Relaxed structures from a DFT study of the CsCl-type RuAl(110) / about 10 Å of melt-quenched Ta3SiN2 / CsCl-type RuAl(110) junction

They can include metastable forms and reference structures, such as a clean host or a free molecule. Learned potentials proposed many of the starting structures, and made any amorphous part.

The stack (60 Al, 18 N, 60 Ru, 9 Si and 27 Ta atoms), relaxed in r2SCAN under constraints:
174
Lattice="8.9491 0 0 2.983 8.4373 0 0 0 43" pbc="T T F"
Al 1.492 0 6.5
Al 4.475 0 6.5
Al 7.458 0 6.5
Ru 2.983 2.109 6.5
Ru 5.966 2.109 6.5
Ru 8.949 2.109 6.5
Al 1.492 4.219 6.5
Al 4.475 4.219 6.5
Al 7.458 4.219 6.5
Ru 2.983 6.328 6.5
Ru 5.966 6.328 6.5
Ru 8.949 6.328 6.5
Ru 0 0 8.609
Ru 2.983 0 8.609
Ru 5.966 0 8.609
Al 1.492 2.109 8.609
Al 4.475 2.109 8.609
Al 7.458 2.109 8.609
Ru 2.983 4.219 8.609
Ru 5.966 4.219 8.609
Ru 8.949 4.219 8.609
Al 4.475 6.328 8.609
Al 7.458 6.328 8.609
Al 10.441 6.328 8.609
Al 4.471 0.007 10.71
Al 7.473 -0.001 10.704
Ru 2.979 2.118 10.703
Ru 5.975 2.113 10.709
Ru 8.954 2.109 10.711
Al 4.486 4.221 10.714
Al 7.469 4.218 10.717
Al 10.425 4.218 10.721
Ru 2.984 6.325 10.7
Ru 5.975 6.332 10.7
Ru 8.949 6.327 10.698
Al 4.476 8.436 10.714
Ru 0.006 0.01 12.846
Ru 2.982 0.016 12.829
Al 1.492 2.111 12.842
Al 4.472 2.107 12.794
Al 7.473 2.112 12.832
Ru 2.978 4.206 12.816
Ru 5.991 4.236 12.831
Al 4.496 6.335 12.774
Al 7.477 6.333 12.805
Al 10.431 6.314 12.78
Ru 8.974 8.43 12.798
Ru 8.942 4.201 12.872
Al 4.471 4.227 14.788
Al 7.552 8.376 14.809
Al 7.443 0.003 14.884
Al 1.541 4.168 14.907
Ru 2.986 6.317 14.947
Al 4.425 8.424 14.92
Ru 5.94 2.094 14.981
Al 7.405 4.235 14.979
Ru 9.013 6.274 15.025
Ru 5.959 6.409 15.028
Ru 3.019 1.999 15.148
Ru 8.97 2.102 15.106
Si 4.606 2.576 16.913
Si 10.57 6.217 16.851
Si 1.43 2.301 17.044
Ta 4.431 6.155 17.035
Ta 7.312 2.243 17.109
Ta 7.467 6.303 17.137
N 7.272 4.262 17.224
Ta 3.12 0.435 17.277
N 4.309 4.183 17.596
Ta 9.19 4.291 18.042
Ta 0.317 0.024 18.264
N 7.737 7.997 18.284
N 7.323 0.807 18.569
Ta 5.965 4.225 18.862
Ta 9.664 7.249 18.952
Ta 2.899 3.524 19.205
Ta 5.412 1.316 19.315
Si 3.603 6.173 19.62
Ta 6.049 7.247 19.583
N 9.905 4.008 19.974
Ta 8.259 2.153 20.14
Si 1.775 0.991 20.226
N 4.812 3.144 20.231
Ta 8.177 5.168 20.574
N 9.75 6.66 20.926
N 6.787 0.996 21.124
N 6.693 6.575 21.368
Ta 11.443 7.892 21.451
Ta 2.032 5.017 21.594
Ta 8.256 8.028 21.64
Ta 5.363 4.828 21.704
Ta 3.711 2.224 21.767
N 7.596 3.647 21.776
N 3.695 6.173 22.41
Si 1.064 1.72 22.489
N 2.058 3.217 22.654
Ta 5.366 7.593 22.751
N 5.151 3.058 22.895
Ta 7.196 1.972 22.953
N 4.127 0.455 23.107
Ta 8.051 4.973 23.361
N 10.853 8.33 23.476
N 6.091 5.548 23.587
N 9.949 5.623 23.753
Ta 2.821 6.475 24.24
Ta 9.071 7.654 24.32
Ta 1.702 3.74 24.695
Ta 5.387 3.954 24.673
Ta 9.22 0.911 24.794
Ta 3.522 1.085 24.924
N 3.494 4.655 24.965
Si 8.048 3.335 25.233
Si 5.031 7.47 25.279
Si 6.38 1.58 25.43
Ru 3.535 3.497 26.798
Ru 9.568 7.899 26.766
Ru 6.594 7.857 26.932
Ru 3.543 7.742 27.033
Ru 6.516 3.525 27.062
Ru 9.503 3.532 27.051
Al 8.039 5.709 27.129
Al 2.031 5.681 27.21
Al 2.001 1.467 27.276
Al 5.073 5.648 27.284
Al 8.081 1.439 27.4
Al 4.974 1.496 27.433
Al 2.082 3.568 29.235
Ru 3.547 5.656 29.243
Ru 6.569 5.656 29.242
Ru 9.512 5.672 29.201
Al 5.062 7.742 29.23
Al 8.044 7.769 29.237
Ru 0.592 1.42 29.335
Ru 3.512 1.441 29.307
Ru 6.54 1.441 29.331
Al 5.017 3.561 29.267
Al 8.035 3.555 29.284
Al 11.003 7.757 29.259
Al 2.07 1.435 31.425
Al 5.035 1.438 31.404
Al 8.038 1.436 31.418
Ru 6.539 3.548 31.385
Ru 3.555 3.555 31.38
Ru 9.53 3.553 31.37
Al 2.055 5.655 31.366
Al 5.056 5.651 31.37
Al 8.044 5.656 31.377
Ru 3.562 7.747 31.378
Ru 6.541 7.757 31.366
Ru 9.522 7.762 31.372
Ru 0.58 1.437 33.481
Ru 3.563 1.437 33.481
Ru 6.546 1.437 33.481
Al 2.071 3.546 33.481
Al 5.054 3.546 33.481
Al 8.037 3.546 33.481
Ru 3.563 5.655 33.481
Ru 6.546 5.655 33.481
Ru 9.529 5.655 33.481
Al 5.054 7.765 33.481
Al 8.037 7.765 33.481
Al 11.02 7.765 33.481
Al 2.071 1.437 35.591
Al 5.054 1.437 35.591
Al 8.037 1.437 35.591
Ru 3.563 3.546 35.591
Ru 6.546 3.546 35.591
Ru 9.529 3.546 35.591
Al 2.071 5.655 35.591
Al 5.054 5.655 35.591
Al 8.037 5.655 35.591
Ru 3.563 7.765 35.591
Ru 6.546 7.765 35.591
Ru 9.529 7.765 35.591

The stack (60 Al, 18 N, 60 Ru, 9 Si and 27 Ta atoms), relaxed in r2SCAN under constraints:
174
Lattice="8.9491 0 0 2.983 8.4373 0 0 0 43" pbc="T T F"
Al 1.492 0 6.5
Al 4.475 0 6.5
Al 7.458 0 6.5
Ru 2.983 2.109 6.5
Ru 5.966 2.109 6.5
Ru 8.949 2.109 6.5
Al 1.492 4.219 6.5
Al 4.475 4.219 6.5
Al 7.458 4.219 6.5
Ru 2.983 6.328 6.5
Ru 5.966 6.328 6.5
Ru 8.949 6.328 6.5
Ru 0 0 8.609
Ru 2.983 0 8.609
Ru 5.966 0 8.609
Al 1.492 2.109 8.609
Al 4.475 2.109 8.609
Al 7.458 2.109 8.609
Ru 2.983 4.219 8.609
Ru 5.966 4.219 8.609
Ru 8.949 4.219 8.609
Al 4.475 6.328 8.609
Al 7.458 6.328 8.609
Al 10.441 6.328 8.609
Al 1.501 0.001 10.682
Al 4.468 0.005 10.701
Al 7.457 0.003 10.684
Ru 2.98 2.119 10.714
Ru 5.965 2.119 10.709
Ru 8.953 2.116 10.714
Al 4.474 4.224 10.702
Al 7.456 4.219 10.697
Al 10.439 4.225 10.707
Ru 2.983 6.331 10.719
Ru 5.971 6.326 10.711
Ru 8.944 6.329 10.721
Ru 2.958 0.002 12.801
Al 4.48 2.105 12.818
Al 7.47 2.098 12.818
Ru 2.988 4.215 12.822
Ru 5.972 4.225 12.826
Ru 8.926 4.231 12.822
Al 4.489 6.321 12.841
Al 10.455 6.311 12.846
Ru 3.002 8.431 12.788
Ru 8.963 8.418 12.782
Al 1.46 2.122 12.853
Al 7.434 6.33 12.872
Al 7.451 8.417 14.743
Al 4.509 4.218 14.825
Al 10.404 4.232 14.785
Al 10.531 8.332 14.762
Al 4.425 8.434 14.84
Al 7.436 4.122 14.851
Ru 5.993 1.983 15.017
Ru 2.968 2.091 15.032
Ru 8.942 6.35 15.119
Ru 5.922 6.425 15.136
Ru 8.902 2.02 15.217
Ru 3.019 6.255 15.178
Si 4.507 2.522 16.786
Si 7.569 5.6 16.846
Si 1.524 2.774 16.857
Ta 6.085 0.368 17.058
Ta 10.587 5.904 17.194
Ta 3.082 0.199 17.25
N 6.106 6.538 17.283
Ta 8.959 0.779 17.608
Ta 4.73 5.065 17.615
Ta 7.09 3.035 17.695
N 10.624 7.653 18.215
N 4.723 0.027 18.626
N 2.936 5.12 18.636
N 4.611 8.096 18.661
Si 8.292 5.337 19.02
N 5.705 3.923 19.137
Ta 10.179 3.695 19.355
Ta 4.753 2.06 19.457
Ta 3.357 6.785 19.65
Ta 6.327 7.054 19.612
Si 8.091 1.973 19.873
N 2.891 2.535 19.874
Ta 9.415 8.123 19.862
Ta 1.514 1.054 20.15
N 4.847 6.123 21.014
Ta 6.094 4.382 21.094
N 10.854 6.949 21.085
Ta 9.185 5.719 21.335
N 1.62 4.235 21.385
Si 4.397 0.295 21.528
Si 6.386 1.802 21.669
Ta 2.799 2.663 22.04
Ta 8.362 0.218 22.097
Ta 8.783 3.006 22.192
N 1.198 1.273 22.305
N 4.449 3.941 22.294
Ta 5.189 7.776 22.314
N 7.683 4.868 22.376
Ta 3.06 5.563 22.477
N 10.141 5.727 23.526
N 3.531 7.412 23.611
N 6.451 6.924 23.725
N 2.823 2.238 24.185
Ta 4.472 3.419 24.225
Ta 8.157 5.958 24.166
Ta 6.621 1.434 24.293
Ta 1.123 1.002 24.503
Ta 3.895 0.402 24.573
Ta 1.736 4.038 24.665
N 8.791 7.954 24.721
Ta 10.78 7.341 24.776
Ta 4.902 6.286 24.865
Si 8.521 2.838 25.142
Si 6.615 4.164 25.232
Ru 8.373 0.532 26.741
Ru 2.407 0.325 26.794
Ru 5.422 0.357 26.763
Ru 8.399 4.636 26.769
Ru 2.558 4.701 26.884
Ru 5.295 4.753 27.025
Al 3.915 2.464 27.109
Al 1.059 2.544 27.16
Al 6.796 2.504 27.19
Al 6.878 6.732 27.163
Al 9.88 6.697 27.266
Al 3.788 6.882 27.262
Al 0.931 0.443 29.132
Al 3.911 0.398 29.095
Al 6.872 0.428 29.12
Ru 2.442 2.514 29.149
Ru 8.389 2.533 29.13
Al 6.891 4.619 29.143
Al 9.891 4.619 29.122
Ru 5.38 2.502 29.167
Al 3.896 4.639 29.233
Ru 5.393 6.747 29.19
Ru 8.367 6.73 29.161
Ru 11.345 6.781 29.23
Ru 2.418 0.427 31.255
Ru 5.39 0.419 31.258
Ru 8.378 0.432 31.257
Al 0.925 2.533 31.268
Al 3.899 2.533 31.289
Al 6.896 2.527 31.27
Ru 2.399 4.648 31.269
Ru 5.407 4.625 31.281
Ru 8.379 4.639 31.255
Al 6.883 6.747 31.287
Al 3.918 6.752 31.302
Al 9.851 6.756 31.301
Al 0.921 0.422 33.371
Al 3.904 0.422 33.371
Al 6.887 0.422 33.371
Ru 2.413 2.532 33.371
Ru 5.396 2.532 33.371
Ru 8.379 2.532 33.371
Al 3.904 4.641 33.371
Al 6.887 4.641 33.371
Al 9.871 4.641 33.371
Ru 2.413 6.75 33.371
Ru 5.396 6.75 33.371
Ru 8.379 6.75 33.371
Ru 2.413 0.422 35.48
Ru 5.396 0.422 35.48
Ru 8.379 0.422 35.48
Al 0.921 2.532 35.48
Al 3.904 2.532 35.48
Al 6.887 2.532 35.48
Ru 2.413 4.641 35.48
Ru 5.396 4.641 35.48
Ru 8.379 4.641 35.48
Al 3.904 6.75 35.48
Al 6.887 6.75 35.48
Al 9.871 6.75 35.48

The stack (60 Al, 18 N, 60 Ru, 9 Si and 27 Ta atoms), relaxed in r2SCAN under constraints:
174
Lattice="8.9491 0 0 2.983 8.4373 0 0 0 43" pbc="T T F"
Al 1.492 0 6.5
Al 4.475 0 6.5
Al 7.458 0 6.5
Ru 2.983 2.109 6.5
Ru 5.966 2.109 6.5
Ru 8.949 2.109 6.5
Al 1.492 4.219 6.5
Al 4.475 4.219 6.5
Al 7.458 4.219 6.5
Ru 2.983 6.328 6.5
Ru 5.966 6.328 6.5
Ru 8.949 6.328 6.5
Ru 0 0 8.609
Ru 2.983 0 8.609
Ru 5.966 0 8.609
Al 1.492 2.109 8.609
Al 4.475 2.109 8.609
Al 7.458 2.109 8.609
Ru 2.983 4.219 8.609
Ru 5.966 4.219 8.609
Ru 8.949 4.219 8.609
Al 4.475 6.328 8.609
Al 7.458 6.328 8.609
Al 10.441 6.328 8.609
Al 1.487 0.008 10.706
Al 7.469 0 10.697
Ru 2.981 2.117 10.718
Ru 5.968 2.108 10.714
Ru 8.949 2.114 10.722
Al 4.478 4.213 10.723
Al 7.455 4.215 10.723
Al 10.439 4.218 10.73
Ru 2.993 6.324 10.699
Ru 5.953 6.325 10.691
Ru 8.954 6.316 10.698
Al 7.449 8.435 10.668
Al 7.412 6.306 12.744
Ru 3.009 0.022 12.801
Ru 8.951 0.012 12.828
Al 4.488 2.127 12.848
Al 4.506 6.333 12.813
Al 10.469 6.319 12.769
Ru 8.907 8.431 12.756
Al 1.482 2.115 12.858
Al 7.444 2.099 12.869
Ru 2.991 4.229 12.857
Ru 5.97 4.202 12.854
Ru 8.935 4.176 12.874
Al 7.278 0.019 14.723
Al 1.609 0.042 14.77
Ru 8.906 6.304 14.845
Al 4.482 0.015 14.878
Al 1.508 4.141 14.894
Al 4.485 4.301 14.92
Al 7.453 4.183 14.967
Ru 3.031 6.429 15.025
Ru 3.008 2.142 15.061
Ru 5.931 2.118 15.112
Ru 6.065 6.342 15.065
Ru 8.909 2.065 15.304
Si 10.348 6.043 16.562
Si 11.778 8.388 16.585
Si 4.452 2.117 16.96
Ta 4.773 6.808 17.204
Ta 1.907 1.437 17.339
Ta 5.947 4.147 17.334
Ta 7.894 6.426 17.278
Ta 8.968 3.707 17.526
Ta 3.058 4.402 17.541
Ta 6.979 1.285 17.784
N 8.772 8.015 18.253
N 6.174 6 18.459
N 3.365 6.259 18.63
N 7.223 3.078 18.717
N 4.915 8.407 18.737
N 1.739 2.99 18.765
N 8.905 5.4 18.94
Si 4.668 0.765 18.958
Ta 10.47 6.923 19.008
N 7.916 0.51 19.782
Ta 7.147 4.826 19.822
Ta 3.793 3.162 19.912
Ta 0.912 1.254 20.018
Ta 4.997 6.939 20.149
Ta 10 4.257 20.361
N 4.683 4.899 20.559
Ta 6.536 1.946 20.661
N 10.49 6.195 21.067
N 6.916 6.674 21.052
Ta 3.922 0.56 21.436
N 5.928 0.041 21.719
Ta 10.889 8.118 21.828
Si 2.162 2.582 22.028
Ta 3.14 5.116 21.964
Si 8.183 3.557 22.127
Ta 8.597 6.322 22.165
Si 1.418 0.183 22.283
Ta 5.972 5.095 22.324
N 4.499 6.779 22.284
Si 4.643 2.803 22.489
N 6.827 8.316 23.472
Ta 5.75 0.777 23.676
N 2.883 5.227 23.98
Ta 8.734 1.129 24.212
Ta 10.161 3.976 24.236
Ta 2.703 1.368 24.286
N 5.775 5.369 24.324
Ta 4.18 6.836 24.389
Ta 7.188 3.788 24.651
Ta 7.307 6.838 24.658
Si 10.092 7.176 24.664
N 6.984 1.847 24.826
Ta 4.195 3.875 24.8
N 1.249 0.204 25.441
Ru 11.612 7.76 26.57
Ru 8.723 3.653 26.663
Ru 5.645 7.716 26.664
Ru 8.675 7.725 26.663
Al 7.155 1.471 26.782
Ru 2.676 3.485 26.763
Al 4.194 1.405 26.858
Al 1.178 1.528 26.929
Al 10.184 5.633 26.913
Ru 5.672 3.566 26.965
Al 4.15 5.621 27.025
Al 7.184 5.619 27.108
Ru 2.691 1.407 28.946
Ru 5.68 1.436 28.909
Ru 8.646 1.439 28.891
Al 7.175 7.774 28.929
Al 10.158 7.79 28.913
Al 4.13 3.54 29.009
Al 10.147 3.54 28.989
Al 7.227 3.555 29.008
Ru 2.664 5.67 28.965
Ru 5.663 5.677 29.002
Ru 8.7 5.68 28.997
Al 4.164 7.779 28.951
Al 1.187 1.429 31.054
Al 4.192 1.438 31.057
Al 7.165 1.438 31.052
Ru 2.682 3.538 31.084
Ru 5.677 3.548 31.071
Ru 8.664 3.541 31.087
Al 4.17 5.653 31.087
Al 7.173 5.657 31.088
Al 10.154 5.658 31.102
Ru 5.675 7.766 31.064
Ru 8.659 7.772 31.061
Ru 11.634 7.771 31.059
Ru 2.69 1.44 33.17
Ru 5.673 1.44 33.17
Ru 8.656 1.44 33.17
Al 4.181 3.55 33.17
Al 7.165 3.55 33.17
Al 10.148 3.55 33.17
Ru 2.69 5.659 33.17
Ru 5.673 5.659 33.17
Ru 8.656 5.659 33.17
Al 4.181 7.768 33.17
Al 7.165 7.768 33.17
Al 10.148 7.768 33.17
Al 1.198 1.44 35.279
Al 4.181 1.44 35.279
Al 7.165 1.44 35.279
Ru 2.69 3.55 35.279
Ru 5.673 3.55 35.279
Ru 8.656 3.55 35.279
Al 4.181 5.659 35.279
Al 7.165 5.659 35.279
Al 10.148 5.659 35.279
Ru 5.673 7.768 35.279
Ru 8.656 7.768 35.279
Ru 11.639 7.768 35.279

One of the parted halves (24 Al and 24 Ru atoms), relaxed in r2SCAN with the first 24 atoms held:
48
Lattice="8.9491 0 0 2.983 8.4373 0 0 0 43" pbc="T T F"
Al 1.492 0 6.5
Al 4.475 0 6.5
Al 7.458 0 6.5
Ru 2.983 2.109 6.5
Ru 5.966 2.109 6.5
Ru 8.949 2.109 6.5
Al 1.492 4.219 6.5
Al 4.475 4.219 6.5
Al 7.458 4.219 6.5
Ru 2.983 6.328 6.5
Ru 5.966 6.328 6.5
Ru 8.949 6.328 6.5
Ru 0 0 8.609
Ru 2.983 0 8.609
Ru 5.966 0 8.609
Al 1.492 2.109 8.609
Al 4.475 2.109 8.609
Al 7.458 2.109 8.609
Ru 2.983 4.219 8.609
Ru 5.966 4.219 8.609
Ru 8.949 4.219 8.609
Al 4.475 6.328 8.609
Al 7.458 6.328 8.609
Al 10.441 6.328 8.609
Al 1.492 0.002 10.705
Al 4.475 0.002 10.705
Al 7.457 0.002 10.705
Ru 2.983 2.112 10.695
Ru 5.966 2.112 10.695
Ru 8.949 2.111 10.695
Al 4.474 4.221 10.705
Al 7.458 4.22 10.706
Al 10.44 4.221 10.706
Ru 2.983 6.33 10.695
Ru 5.966 6.329 10.695
Ru 8.949 6.33 10.695
Ru 2.984 0.004 12.806
Ru 5.966 0.004 12.806
Ru 8.949 0.004 12.805
Al 1.492 2.113 12.783
Al 4.475 2.113 12.783
Al 7.458 2.114 12.784
Ru 2.984 4.223 12.806
Ru 5.966 4.222 12.805
Ru 8.95 4.222 12.806
Al 4.475 6.332 12.783
Al 7.458 6.331 12.783
Al 10.441 6.332 12.783

One of the parted halves (36 Al, 18 N, 36 Ru, 9 Si and 27 Ta atoms), relaxed in r2SCAN with the first 24 atoms held:
126
Lattice="8.9491 0 0 2.983 8.4373 0 0 0 43" pbc="T T F"
Ru 0.58 1.437 33.481
Ru 3.563 1.437 33.481
Ru 6.546 1.437 33.481
Al 2.071 3.546 33.481
Al 5.054 3.546 33.481
Al 8.037 3.546 33.481
Ru 3.563 5.655 33.481
Ru 6.546 5.655 33.481
Ru 9.529 5.655 33.481
Al 5.054 7.765 33.481
Al 8.037 7.765 33.481
Al 11.02 7.765 33.481
Al 2.071 1.437 35.591
Al 5.054 1.437 35.591
Al 8.037 1.437 35.591
Ru 3.563 3.546 35.591
Ru 6.546 3.546 35.591
Ru 9.529 3.546 35.591
Al 2.071 5.655 35.591
Al 5.054 5.655 35.591
Al 8.037 5.655 35.591
Ru 3.563 7.765 35.591
Ru 6.546 7.765 35.591
Ru 9.529 7.765 35.591
Al 4.492 4.263 14.657
Al 7.671 8.409 14.781
Al 7.447 0.052 14.853
Ru 5.956 2.166 14.991
Al 1.63 4.142 15.016
Al 7.343 4.304 15.037
Ru 2.965 6.309 14.956
Ru 9.033 6.276 15.018
Ru 5.933 6.533 15.028
Al 1.29 0.039 15.115
Ru 8.948 2.186 15.115
Ru 3.045 1.913 15.267
Si 10.553 6.287 16.828
Si 4.666 2.614 16.908
Ta 4.462 6.167 16.979
Si 1.28 2.294 17.121
Ta 7.364 2.289 17.116
Ta 7.494 6.384 17.063
N 7.285 4.33 17.215
Ta 3.099 0.542 17.361
N 4.326 4.209 17.583
Ta 9.181 4.399 18.088
N 7.764 8.04 18.238
Ta 3.259 8.405 18.281
N 7.344 0.839 18.571
Ta 5.986 4.258 18.86
Ta 9.648 7.259 18.973
Ta 2.907 3.497 19.208
Ta 5.438 1.336 19.311
Si 3.627 6.165 19.602
Ta 6.102 7.253 19.585
N 9.927 3.981 19.998
Si 1.843 1.027 20.133
Ta 8.299 2.168 20.131
N 4.841 3.159 20.226
Ta 8.218 5.182 20.599
N 9.794 6.66 20.95
N 6.826 1 21.118
N 6.71 6.579 21.374
Ta 11.482 7.894 21.431
Ta 2.061 4.997 21.607
Ta 8.286 8.03 21.642
Ta 5.397 4.822 21.706
Ta 3.747 2.226 21.764
N 7.626 3.64 21.783
N 3.727 6.161 22.396
Si 1.098 1.694 22.476
N 2.085 3.192 22.656
Ta 5.393 7.587 22.753
N 5.183 3.053 22.895
Ta 7.224 1.965 22.955
N 4.151 0.449 23.109
Ta 8.078 4.958 23.37
N 10.884 8.322 23.473
N 6.122 5.542 23.592
N 9.979 5.607 23.755
Ta 2.85 6.464 24.228
Ta 9.106 7.644 24.324
Ta 1.723 3.726 24.696
Ta 5.408 3.95 24.674
Ta 9.243 0.9 24.795
Ta 3.547 1.074 24.928
N 3.516 4.642 24.957
Si 8.067 3.319 25.237
Si 5.049 7.462 25.28
Si 6.388 1.572 25.428
Ru 3.548 3.497 26.802
Ru 9.578 7.893 26.768
Ru 6.606 7.852 26.938
Ru 3.556 7.738 27.032
Ru 6.529 3.519 27.063
Ru 9.517 3.527 27.054
Al 8.048 5.703 27.131
Al 2.041 5.678 27.21
Al 2.015 1.464 27.275
Al 5.083 5.642 27.285
Al 8.091 1.434 27.399
Al 4.984 1.493 27.435
Al 2.09 3.565 29.236
Ru 3.554 5.653 29.243
Ru 6.576 5.652 29.243
Ru 9.52 5.669 29.201
Al 5.069 7.739 29.231
Al 8.051 7.765 29.239
Ru 0.6 1.417 29.334
Ru 3.52 1.438 29.308
Ru 6.548 1.437 29.332
Al 5.024 3.557 29.267
Al 8.043 3.551 29.285
Al 11.011 7.753 29.259
Al 2.074 1.433 31.425
Al 5.039 1.436 31.404
Al 8.043 1.434 31.418
Ru 6.543 3.546 31.385
Ru 3.558 3.553 31.38
Ru 9.534 3.551 31.37
Al 5.059 5.649 31.37
Al 2.058 5.654 31.366
Al 8.048 5.654 31.377
Ru 3.566 7.745 31.378
Ru 6.544 7.755 31.367
Ru 9.526 7.76 31.373

One of the parted halves (30 Al, 14 N, 30 Ru, 7 Si and 19 Ta atoms), relaxed in r2SCAN with the first 24 atoms held:
100
Lattice="8.9491 0 0 2.983 8.4373 0 0 0 43" pbc="T T F"
Al 1.492 0 6.5
Al 4.475 0 6.5
Al 7.458 0 6.5
Ru 2.983 2.109 6.5
Ru 5.966 2.109 6.5
Ru 8.949 2.109 6.5
Al 1.492 4.219 6.5
Al 4.475 4.219 6.5
Al 7.458 4.219 6.5
Ru 2.983 6.328 6.5
Ru 5.966 6.328 6.5
Ru 8.949 6.328 6.5
Ru 0 0 8.609
Ru 2.983 0 8.609
Ru 5.966 0 8.609
Al 1.492 2.109 8.609
Al 4.475 2.109 8.609
Al 7.458 2.109 8.609
Ru 2.983 4.219 8.609
Ru 5.966 4.219 8.609
Ru 8.949 4.219 8.609
Al 4.475 6.328 8.609
Al 7.458 6.328 8.609
Al 10.441 6.328 8.609
Al 1.5 0.001 10.682
Al 4.47 0.004 10.691
Al 7.458 0.005 10.68
Ru 2.978 2.116 10.716
Ru 5.962 2.121 10.711
Ru 8.956 2.119 10.716
Al 4.468 4.223 10.706
Al 7.461 4.219 10.702
Al 10.441 4.224 10.713
Ru 2.982 6.332 10.717
Ru 5.971 6.326 10.711
Ru 8.947 6.326 10.72
Ru 2.974 0 12.793
Al 4.463 2.109 12.824
Al 7.471 2.101 12.812
Ru 2.98 4.215 12.838
Ru 5.97 4.223 12.815
Ru 8.934 4.223 12.845
Al 4.488 6.316 12.841
Ru 2.998 8.435 12.776
Ru 8.957 8.412 12.771
Al 1.465 2.116 12.863
Al 7.435 6.319 12.871
Al 10.459 6.303 12.851
Al 10.503 8.338 14.735
Al 4.494 4.244 14.825
Al 10.415 4.197 14.84
Al 4.474 8.41 14.78
Al 7.473 8.412 14.752
Al 7.41 4.142 14.858
Ru 5.98 2 14.968
Ru 2.925 2.088 15.11
Ru 8.948 6.319 15.117
Ru 5.95 6.399 15.141
Ru 3.014 6.292 15.156
Ru 8.889 2.02 15.256
Si 4.547 2.564 16.739
Si 7.639 5.572 16.907
Ta 6.198 0.429 17.069
Si 1.464 2.691 17.137
Ta 9.072 0.37 17.194
Ta 10.565 5.909 17.167
Ta 3.142 0.259 17.264
N 6.204 6.52 17.318
Ta 4.81 5.07 17.613
Ta 7.044 3.075 17.677
N 10.589 7.639 18.199
N 3.053 5.237 18.543
N 4.626 8.03 18.515
N 7.757 8.411 18.543
N 5.68 3.896 19.135
Si 8.395 5.279 19.16
Ta 4.734 1.98 19.294
Si 7.981 1.59 19.497
Ta 3.212 7.028 19.618
Ta 6.316 7.17 19.647
Ta 1.579 1.33 19.668
Ta 1.704 4.282 19.748
Ta 9.311 7.98 19.844
N 3.055 2.734 20.07
N 4.835 6.278 20.959
Ta 5.814 4.381 21.173
N 10.62 6.973 21.163
Si 6.252 1.664 21.402
Ta 8.696 3.012 21.533
Ta 8.84 5.822 21.602
Ta 8.363 0.297 21.85
Ta 2.825 2.831 21.987
N 10.403 4.402 21.996
Si 7.577 8.248 21.964
N 1.166 1.529 22.09
Ta 3.194 5.788 22.137
Ta 5.061 8.1 22.068
N 7.443 4.539 22.231
N 4.249 4.101 22.536
N 3.512 7.399 23.198

One of the parted halves (30 Al, 4 N, 30 Ru, 2 Si and 8 Ta atoms), relaxed in r2SCAN with the first 24 atoms held:
74
Lattice="8.9491 0 0 2.983 8.4373 0 0 0 43" pbc="T T F"
Al 0.921 0.422 33.371
Al 3.904 0.422 33.371
Al 6.887 0.422 33.371
Ru 2.413 2.532 33.371
Ru 5.396 2.532 33.371
Ru 8.379 2.532 33.371
Al 3.904 4.641 33.371
Al 6.887 4.641 33.371
Al 9.871 4.641 33.371
Ru 2.413 6.75 33.371
Ru 5.396 6.75 33.371
Ru 8.379 6.75 33.371
Ru 2.413 0.422 35.48
Ru 5.396 0.422 35.48
Ru 8.379 0.422 35.48
Al 0.921 2.532 35.48
Al 3.904 2.532 35.48
Al 6.887 2.532 35.48
Ru 2.413 4.641 35.48
Ru 5.396 4.641 35.48
Ru 8.379 4.641 35.48
Al 3.904 6.75 35.48
Al 6.887 6.75 35.48
Al 9.871 6.75 35.48
N 10.335 4.993 23.398
N 6.804 6.464 23.475
N 2.862 1.491 24.074
Ta 8.483 5.565 24.086
N 9.256 7.356 24.268
Ta 1.831 3.374 24.392
Ta 7.039 8.221 24.465
Ta 2.304 6.368 24.579
Ta 5.272 6.065 24.703
Ta 1.229 0.378 24.856
Ta 6.691 0.744 24.897
Si 6.603 3.73 24.918
Ta 4.391 2.584 24.954
Si 8.596 2.444 25.077
Ru 8.399 4.557 26.511
Ru 2.544 4.708 26.497
Ru 5.292 0.524 26.947
Ru 8.354 0.481 26.873
Ru 5.386 4.633 26.911
Ru 2.482 0.429 26.967
Al 6.92 6.729 27.013
Al 3.902 6.821 27.074
Al 9.824 6.787 27.065
Al 6.81 2.543 27.232
Al 1.028 2.551 27.21
Al 3.866 2.586 27.463
Al 0.911 0.41 29.139
Al 6.886 0.418 29.141
Ru 8.388 2.548 29.14
Al 6.899 4.665 29.104
Al 9.867 4.667 29.065
Ru 8.378 6.739 29.071
Ru 2.405 6.754 29.089
Ru 5.405 6.753 29.097
Al 3.915 0.412 29.239
Al 3.905 4.686 29.161
Ru 2.373 2.543 29.273
Ru 5.423 2.551 29.286
Ru 2.401 4.642 31.246
Ru 8.381 4.657 31.237
Al 3.906 6.742 31.243
Al 6.885 6.749 31.246
Al 9.871 6.744 31.244
Ru 2.398 0.413 31.28
Ru 5.41 0.404 31.28
Ru 8.377 0.408 31.256
Al 3.904 2.526 31.335
Al 6.923 2.532 31.314
Al 9.831 2.533 31.32
Ru 5.405 4.646 31.269
